Relaxed structures: P6/mmm LaCu2(0001) on P63mc Ru7B3(0001)

3 cells of LaCu2(0001) on 1 of Ru7B3(0001), with [01-10] along [11-20]; the film is strained by +0.5% and +0.5% in the plane and −0.7% along its normal. The learned potential PET-MAD placed the film on the substrate, for up to three pairs of terminations. DFT then relaxed up to 6 Å on each side of the interface, with the rest of the substrate held and the rest of the film rigid, and the same atoms of each slab alone.

The interface (15 B, 18 Cu, 9 La and 35 Ru atoms), relaxed in r2SCAN+rVV10:
77
Lattice="7.4536 0 0 -3.7268 6.455 0 0 0 34.56" pbc="T T F"
B 2.046 1.179 6.853
B 5.413 1.178 6.854
B 3.731 4.094 6.854
Ru 0.003 1.609 7.076
Ru -2.332 5.648 7.077
Ru 2.337 5.647 7.078
Ru 3.727 0.47 7.706
Ru 2.274 2.991 7.706
Ru 5.185 2.991 7.703
Ru 0.003 4.304 7.773
B 0.001 2.462 8.943
B -1.594 5.22 8.943
B 1.595 5.223 8.943
Ru 1.399 0.806 9.235
Ru 6.054 0.808 9.234
Ru 3.728 4.838 9.237
Ru 3.724 2.15 10.039
Ru -1.411 3.486 10.134
Ru 1.411 3.488 10.134
Ru -0.001 5.93 10.135
B 2.124 1.225 11.212
B 5.33 1.225 11.211
B 3.726 4.003 11.211
Ru 0 1.571 11.641
Ru -2.366 5.67 11.641
Ru 2.366 5.67 11.641
Ru 2.359 2.946 12.449
Ru -0.004 4.302 12.446
Ru 3.731 0.568 12.451
Ru 5.108 2.945 12.487
B 0.006 2.462 13.58
B -1.591 5.23 13.583
B 1.608 5.233 13.575
Ru 1.375 0.792 13.957
Ru 6.079 0.807 13.961
Ru 3.739 4.863 13.959
Ru 3.743 2.159 14.847
Ru 1.472 3.463 14.789
Ru 0.01 5.998 14.793
Ru -1.448 3.467 14.854
B 2.12 1.223 15.991
B 5.37 1.251 16.047
B 3.772 4.024 16.044
Ru 0.015 1.647 16.164
Ru -2.292 5.644 16.162
Ru 2.314 5.639 16.163
Ru 0.078 4.346 16.753
Ru 3.725 0.526 17.157
Ru 2.316 2.968 17.151
Ru 5.197 2.999 17.317
Cu 6.131 0.692 18.297
Cu 3.672 4.954 18.292
Cu 0.094 2.698 18.602
Cu -1.333 5.175 18.603
Cu 2.563 2.78 19.531
Cu 3.732 0.78 19.551
La 1.258 4.997 20.337
La 0.933 0.524 20.382
La 5.25 3.025 20.516
Cu 3.721 0.734 22.117
Cu 2.51 2.826 22.113
Cu 6.179 0.696 22.425
Cu 0.058 2.856 22.408
Cu 3.705 4.982 22.429
Cu -1.211 5.057 22.41
La 1.256 0.711 24.253
La 4.982 2.863 24.253
La 1.255 5.015 24.253
Cu 3.751 0.715 26.194
Cu 6.235 0.715 26.198
Cu 0.025 2.866 26.194
Cu 2.508 2.866 26.198
Cu -1.219 5.018 26.198
Cu 3.751 5.018 26.194
La 1.265 0.713 27.816
La 4.991 2.865 27.816
La 1.265 5.016 27.816

The strained slab of P6/mmm LaCu2(0001) alone (18 Cu and 9 La atoms), relaxed in r2SCAN+rVV10:
27
Lattice="7.4536 0 0 -3.7268 6.455 0 0 0 22.4" pbc="T T F"
Cu 3.696 0.688 6.595
Cu 6.18 0.686 6.593
Cu -0.031 2.838 6.594
Cu 2.454 2.839 6.599
Cu -1.273 4.99 6.596
Cu 3.697 4.99 6.601
La 1.211 0.686 8.362
La 4.941 2.835 8.362
La 1.21 4.989 8.362
Cu 3.699 0.686 10.299
Cu 6.182 0.683 10.299
Cu -0.028 2.838 10.298
Cu 2.455 2.835 10.295
Cu -1.272 4.987 10.297
Cu 3.699 4.989 10.295
La 1.212 0.684 12.185
La 4.939 2.836 12.185
La 1.212 4.987 12.185
Cu 3.708 0.687 14.125
Cu 6.191 0.688 14.129
Cu -0.019 2.839 14.125
Cu 2.464 2.839 14.129
Cu -1.263 4.991 14.129
Cu 3.708 4.991 14.125
La 1.221 0.686 15.748
La 4.948 2.837 15.748
La 1.221 4.989 15.748

The interface (15 B, 18 Cu, 9 La and 35 Ru atoms), relaxed in r2SCAN+rVV10:
77
Lattice="7.4536 0 0 -3.7268 6.455 0 0 0 34.56" pbc="T T F"
Ru 3.722 2.145 6.928
Ru -1.298 3.55 7
Ru 1.302 3.549 7
Ru 0.004 5.793 7.001
B 2.018 1.162 7.58
B 5.436 1.162 7.574
B 3.728 4.12 7.577
Ru 0 1.593 8.254
Ru -2.344 5.653 8.254
Ru 2.346 5.654 8.256
Ru 3.727 0.63 9.14
Ru 2.413 2.906 9.142
Ru 5.037 2.905 9.14
Ru -0.006 4.303 9.158
B 0.001 2.413 10.206
B -1.639 5.246 10.212
B 1.634 5.247 10.207
Ru 1.386 0.799 10.626
Ru 6.066 0.799 10.626
Ru 3.726 4.852 10.627
Ru 3.725 2.151 11.455
Ru -1.373 3.508 11.466
Ru 1.368 3.511 11.467
Ru -0.002 5.885 11.469
B 2.11 1.247 12.584
B 5.338 1.22 12.572
B 3.706 4.002 12.585
Ru -2.35 5.662 12.938
Ru -0.004 1.595 12.994
Ru 2.355 5.663 12.991
Ru 3.736 0.533 13.781
Ru 5.131 2.957 13.784
Ru -0.037 4.314 13.778
Ru 2.299 2.978 13.85
B 1.656 5.093 14.949
B -1.564 5.237 14.914
B 0.12 2.486 14.986
Ru 6.105 0.775 15.244
Ru 1.407 0.779 15.278
Ru 3.777 4.867 15.276
Ru -1.388 3.455 16.088
Ru 0.109 5.914 16.081
Ru 3.825 2.097 16.203
Ru 1.632 3.381 16.382
B 5.331 1.153 17.325
B 2.069 1.307 17.262
B 3.739 3.984 17.27
Ru -0.043 1.665 17.442
Ru -2.259 5.63 17.386
Ru 2.342 5.632 17.544
Cu 0.055 4.31 18.154
Cu 3.634 0.451 18.364
Cu 5.244 2.963 18.447
Cu 1.186 0.639 19.381
Cu 4.094 4.865 19.465
Cu -0.314 2.537 19.904
La 2.459 2.917 19.901
La 5.806 0.31 20.332
La -0.89 5.185 20.717
Cu 5.038 2.932 21.741
Cu 1.156 0.857 21.933
Cu 3.757 5.02 22.037
Cu 0.053 2.962 22.311
Cu 3.67 0.982 22.416
Cu 1.327 5.096 22.616
La 6.218 0.911 24.174
La 2.491 3.062 24.174
La -1.236 5.214 24.174
Cu 1.26 0.914 26.114
Cu 3.743 0.914 26.118
Cu 0.016 3.066 26.118
Cu 4.987 3.066 26.114
Cu 1.26 5.217 26.114
Cu 3.743 5.218 26.118
La 6.227 0.912 27.737
La 2.5 3.064 27.737
La -1.227 5.216 27.737

The interface (15 B, 18 Cu, 9 La and 35 Ru atoms), relaxed in r2SCAN+rVV10:
77
Lattice="7.4536 0 0 -3.7268 6.455 0 0 0 34.56" pbc="T T F"
B 2.046 1.179 6.5
B 5.413 1.178 6.502
B 3.731 4.094 6.502
Ru 0.003 1.609 6.724
Ru -2.332 5.648 6.725
Ru 2.337 5.647 6.726
Ru 3.727 0.47 7.354
Ru 2.274 2.991 7.353
Ru 5.185 2.991 7.351
Ru 0.003 4.304 7.421
B 0.001 2.462 8.591
B -1.594 5.22 8.591
B 1.595 5.223 8.591
Ru 1.399 0.806 8.883
Ru 6.054 0.808 8.882
Ru 3.728 4.838 8.884
Ru 3.724 2.15 9.687
Ru -1.411 3.486 9.782
Ru 1.411 3.488 9.782
Ru -0.001 5.93 9.783
B 2.124 1.225 10.859
B 5.33 1.225 10.858
B 3.726 4.003 10.859
Ru 0 1.571 11.288
Ru -2.366 5.67 11.288
Ru 2.366 5.67 11.288
Ru 3.726 0.556 12.126
Ru 5.109 2.943 12.126
Ru 2.349 2.95 12.124
Ru -0.003 4.302 12.081
B 0.007 2.449 13.212
B -1.611 5.223 13.211
B 1.599 5.239 13.208
Ru 1.389 0.795 13.601
Ru 6.069 0.803 13.606
Ru 3.722 4.854 13.603
Ru 3.725 2.154 14.445
Ru -1.4 3.492 14.476
Ru 1.404 3.502 14.472
Ru -0.006 5.919 14.476
B 2.14 1.153 15.631
B 5.382 1.267 15.64
B 3.668 4.022 15.638
Ru 0.009 1.612 15.823
Ru -2.341 5.643 15.839
Ru 2.331 5.657 15.832
Ru 0.007 4.298 16.55
Ru 3.811 0.538 16.816
Ru 2.289 2.88 16.809
Ru 5.088 3.027 16.82
La -0.972 1.966 18.703
La 2.543 4.547 18.722
La -1.42 6.274 18.745
Cu 3.779 2.106 20.556
Cu 1.33 2.131 20.711
Cu -2.431 4.213 20.717
Cu 0.052 4.253 20.726
Cu 1.254 6.43 20.724
Cu -3.677 6.41 20.82
La -1.207 2.104 22.595
La 2.543 4.237 22.6
La -1.181 6.419 22.598
Cu 1.301 2.104 24.501
Cu 3.785 2.105 24.504
Cu -2.426 4.256 24.501
Cu 0.058 4.256 24.504
Cu -3.669 6.408 24.504
Cu 1.301 6.408 24.501
La -1.177 2.106 26.413
La 2.549 4.258 26.413
La -1.177 6.41 26.413
Cu 1.308 2.11 28.15
Cu -2.419 4.262 28.15
Cu 1.308 6.414 28.15
Cu 3.791 2.11 28.152
Cu 0.064 4.261 28.152
Cu -3.663 6.413 28.152

The strained slab of P6/mmm LaCu2(0001) alone (18 Cu and 9 La atoms), relaxed in r2SCAN+rVV10:
27
Lattice="7.4536 0 0 -3.7268 6.455 0 0 0 22.4" pbc="T T F"
La -1.177 2.099 6.593
La 2.55 4.251 6.593
La -1.177 6.403 6.593
Cu 1.308 2.1 8.249
Cu 3.793 2.101 8.248
Cu -2.419 4.251 8.249
Cu 0.067 4.253 8.248
Cu -3.66 6.405 8.248
Cu 1.308 6.403 8.249
La -1.178 2.1 10.194
La 2.549 4.252 10.194
La -1.178 6.404 10.194
Cu 1.311 2.104 12.09
Cu 3.794 2.104 12.094
Cu -2.416 4.255 12.09
Cu 0.067 4.256 12.094
Cu -3.66 6.408 12.094
Cu 1.311 6.407 12.09
La -1.168 2.106 14.002
La 2.559 4.258 14.002
La -1.168 6.409 14.002
Cu 1.317 2.11 15.74
Cu 3.8 2.109 15.741
Cu -2.41 4.262 15.74
Cu 0.073 4.261 15.741
Cu -3.654 6.412 15.741
Cu 1.317 6.413 15.74
